Relaxed structures: F-43m ZnTe(110) on I4/mmm Bi2O2Te(103)

4 cells of ZnTe(110) on 3 of Bi2O2Te(103), with [1-11] along [3-3-1]; the film is strained by +1.2% and −1.9% in the plane and +0.6% along its normal. The learned potential PET-MAD placed the film on the substrate, for up to three pairs of terminations. DFT then relaxed up to 6 Å on each side of the interface, with the rest of the substrate held and the rest of the film rigid, and the same atoms of each slab alone.

The interface (48 Bi, 48 O, 60 Te and 36 Zn atoms), relaxed in r2SCAN+rVV10:
192
Lattice="-5.9695 -8.714 0 5.9695 -8.714 0 0 0 56" pbc="T T F"
O -2.002 -10.822 7.403
O 1.978 -10.822 7.403
O -0.012 -2.108 7.403
Bi -2 -13.008 7.92
Bi 1.98 -13.008 7.92
Bi -0.01 -4.294 7.92
Te -0.007 -15.702 8.023
Te -1.997 -6.988 8.023
Te 1.983 -6.988 8.023
Bi -4.012 -9.978 8.177
Bi -0.033 -9.978 8.177
Bi 3.947 -9.978 8.177
O -0.009 -12.143 8.706
O -1.999 -3.429 8.706
O 1.98 -3.429 8.706
O -1.994 -13.392 10.119
O 1.986 -13.392 10.119
O -0.004 -4.678 10.119
Bi -3.977 -6.981 10.564
Bi 0.002 -6.981 10.564
Bi 3.982 -6.981 10.564
Te -1.982 -9.761 10.805
Te 1.998 -9.761 10.805
Te 0.008 -1.047 10.805
Bi -0.003 -12.592 11.058
Bi -1.993 -3.879 11.058
Bi 1.987 -3.879 11.058
O 0.002 -14.762 11.567
O -1.988 -6.049 11.567
O 1.992 -6.049 11.567
O -3.98 -7.472 12.987
O 0 -7.472 12.987
O 3.98 -7.472 12.987
Bi -3.98 -9.73 13.595
Bi 0 -9.73 13.595
Bi 3.98 -9.73 13.595
Te -1.99 -12.511 13.712
Te 1.99 -12.511 13.712
Te 0 -3.796 13.712
Bi 0 -15.291 13.829
Bi -1.99 -6.577 13.829
Bi 1.99 -6.577 13.829
O -1.99 -8.835 14.437
O 1.99 -8.835 14.437
O 0 -0.121 14.437
O -3.98 -10.198 15.886
O 0 -10.198 15.886
O 3.98 -10.198 15.886
Bi 0 -12.457 16.494
Bi -1.99 -3.743 16.494
Bi 1.99 -3.743 16.494
Te -3.98 -6.523 16.611
Te 0 -6.523 16.611
Te 3.98 -6.523 16.611
Bi -1.99 -9.303 16.728
Bi 1.99 -9.303 16.728
Bi 0 -0.589 16.728
O -1.99 -11.561 17.336
O 1.99 -11.561 17.336
O 0 -2.847 17.336
O 0 -12.925 18.786
O -1.99 -4.21 18.786
O 1.99 -4.21 18.786
Bi 0 -15.183 19.393
Bi -1.99 -6.469 19.393
Bi 1.99 -6.469 19.393
Te -3.98 -9.249 19.51
Te 0 -9.249 19.51
Te 3.98 -9.249 19.51
Bi -1.99 -12.029 19.627
Bi 1.99 -12.029 19.627
Bi 0 -3.315 19.627
O -1.99 -14.288 20.235
O 1.99 -14.288 20.235
O 0 -5.574 20.235
O 0 -15.651 21.685
O -1.99 -6.937 21.685
O 1.99 -6.937 21.685
Bi -1.99 -9.195 22.292
Bi 1.99 -9.195 22.292
Bi 0 -0.481 22.292
Te 0 -11.975 22.41
Te -1.99 -3.261 22.41
Te 1.99 -3.261 22.41
Bi -3.98 -6.042 22.527
Bi 0 -6.042 22.527
Bi 3.98 -6.042 22.527
O -3.98 -8.3 23.134
O 0 -8.3 23.134
O 3.98 -8.3 23.134
O 0.019 -0.933 24.544
O -1.966 -9.673 24.567
O 1.954 -9.638 24.585
Bi 2.006 -11.859 25.093
Bi -1.972 -11.904 25.21
Te -0.052 -14.674 25.293
Te -1.977 -5.974 25.312
Bi 0.034 -3.333 25.253
Bi -0.035 -8.761 25.367
Bi 4.098 -8.791 25.415
Bi -4.035 -8.764 25.485
Te 1.95 -6.003 25.587
O 4.017 -11.006 25.916
O -0.012 -11.014 25.967
O -3.986 -11.031 26.085
O 2.079 -12.283 27.292
O -1.992 -12.327 27.53
O 0 -3.64 27.536
Bi -3.846 -5.672 27.949
Te -5.926 -8.694 28.04
Bi -1.533 -14.752 28.165
Bi 4.067 -11.422 28.219
Te -2.071 -8.758 28.239
Bi -3.95 -11.5 28.307
Bi -0.044 -11.39 28.285
Bi 0.473 -6.175 28.599
O 0.21 -13.6 28.723
Te 2.043 -8.726 28.789
O -2.465 -4.661 29.24
O 2.056 -4.874 29.374
Zn -2.23 -8.96 30.968
Zn 2.983 -4.771 31.133
Te -1.278 -15.461 31.198
Te -1.278 -11.369 31.2
Zn 3.343 -8.975 31.152
Zn -2.275 -4.561 31.195
Te -0.928 -2.315 31.2
Te -0.845 -6.756 31.324
Te -3.986 -8.888 33.096
Zn 0.441 -15.469 33.229
Te 1.932 -13.314 33.17
Zn 0.344 -11.224 33.29
Te 1.85 -9.054 33.316
Te 1.812 -4.566 33.426
Zn 0.47 -2.307 33.399
Zn 0.508 -6.821 33.529
Te -1.06 -15.515 35.41
Zn -2.628 -8.962 35.379
Zn 3.39 -8.967 35.441
Zn -2.603 -4.587 35.398
Zn -2.524 -13.332 35.473
Te -1.107 -11.132 35.466
Te -1.15 -6.788 35.517
Te -1.098 -2.411 35.478
Zn 0.415 -15.494 37.606
Te 1.899 -13.317 37.605
Zn 0.415 -11.137 37.606
Te -4.07 -8.96 37.605
Te 1.899 -8.96 37.605
Zn 0.415 -6.78 37.606
Te 1.899 -4.603 37.605
Zn 0.415 -2.423 37.606
Te -1.086 -15.496 39.77
Zn -2.569 -13.316 39.771
Te -1.086 -11.139 39.77
Zn -2.569 -8.959 39.771
Zn 3.4 -8.959 39.771
Te -1.086 -6.782 39.77
Zn -2.569 -4.602 39.771
Te -1.086 -2.425 39.77
Zn 0.415 -15.494 41.935
Te 1.899 -13.317 41.935
Zn 0.415 -11.137 41.935
Te -4.07 -8.96 41.935
Te 1.899 -8.96 41.935
Zn 0.415 -6.78 41.935
Te 1.899 -4.603 41.935
Zn 0.415 -2.423 41.935
Te -1.069 -15.488 44.113
Zn -2.56 -13.309 44.07
Te -1.069 -11.131 44.113
Zn -2.56 -8.952 44.07
Zn 3.41 -8.952 44.07
Te -1.069 -6.774 44.113
Zn -2.56 -4.595 44.07
Te -1.069 -2.417 44.113
Te 1.892 -13.299 46.224
Te -4.077 -8.942 46.224
Te 1.892 -8.942 46.224
Te 1.892 -4.585 46.224
Zn 0.395 -15.477 46.334
Zn 0.395 -11.12 46.334
Zn 0.395 -6.763 46.334
Zn 0.395 -2.406 46.334
Zn -2.105 -13.3 47.889
Zn -2.105 -8.943 47.889
Zn 3.865 -8.943 47.889
Zn -2.105 -4.586 47.889
Te -0.914 -15.479 48.612
Te -0.914 -11.122 48.612
Te -0.914 -6.765 48.612
Te -0.914 -2.408 48.612

The strained slab of F-43m ZnTe(110) alone (36 Te and 36 Zn atoms), relaxed in r2SCAN+rVV10:
72
Lattice="-5.9695 -8.714 0 5.9695 -8.714 0 0 0 30.72" pbc="T T F"
Te -0.907 -15.493 6.518
Te -0.908 -11.133 6.518
Te -0.908 -6.777 6.519
Te -0.907 -2.422 6.517
Zn -2.094 -13.312 7.243
Zn -2.095 -8.955 7.24
Zn 3.874 -8.957 7.241
Zn -2.097 -4.599 7.239
Zn 0.403 -15.491 8.797
Zn 0.403 -11.133 8.797
Zn 0.404 -6.776 8.798
Zn 0.403 -2.419 8.797
Te 1.9 -13.313 8.905
Te -4.068 -8.956 8.906
Te 1.901 -8.956 8.906
Te 1.902 -4.599 8.906
Te -1.061 -15.502 11.018
Te -1.061 -11.142 11.018
Te -1.061 -6.786 11.019
Te -1.061 -2.43 11.018
Zn -2.549 -13.321 11.06
Zn -2.552 -8.964 11.061
Zn 3.418 -8.965 11.061
Zn -2.551 -4.608 11.06
Zn 0.421 -15.507 13.197
Te 1.905 -13.33 13.196
Zn 0.421 -11.15 13.197
Te -4.064 -8.973 13.196
Te 1.905 -8.973 13.196
Zn 0.421 -6.793 13.197
Te 1.905 -4.616 13.196
Zn 0.421 -2.436 13.197
Te -1.08 -15.509 15.361
Zn -2.563 -13.329 15.362
Te -1.08 -11.152 15.361
Zn -2.563 -8.972 15.362
Zn 3.406 -8.972 15.362
Te -1.08 -6.795 15.361
Zn -2.563 -4.615 15.362
Te -1.08 -2.438 15.361
Zn 0.421 -15.507 17.526
Te 1.905 -13.33 17.526
Zn 0.421 -11.15 17.526
Te -4.064 -8.973 17.526
Te 1.905 -8.973 17.526
Zn 0.421 -6.793 17.526
Te 1.905 -4.616 17.526
Zn 0.421 -2.436 17.526
Te -1.063 -15.501 19.704
Zn -2.554 -13.322 19.661
Te -1.063 -11.144 19.704
Zn -2.554 -8.965 19.661
Zn 3.416 -8.965 19.661
Te -1.063 -6.787 19.704
Zn -2.554 -4.608 19.661
Te -1.063 -2.43 19.704
Te 1.898 -13.312 21.815
Te -4.072 -8.955 21.815
Te 1.898 -8.955 21.815
Te 1.898 -4.598 21.815
Zn 0.401 -15.49 21.925
Zn 0.401 -11.133 21.925
Zn 0.401 -6.776 21.925
Zn 0.401 -2.419 21.925
Zn -2.099 -13.313 23.48
Zn -2.099 -8.956 23.48
Zn 3.871 -8.956 23.48
Zn -2.099 -4.599 23.48
Te -0.908 -15.492 24.203
Te -0.908 -11.135 24.203
Te -0.908 -6.778 24.203
Te -0.908 -2.421 24.203
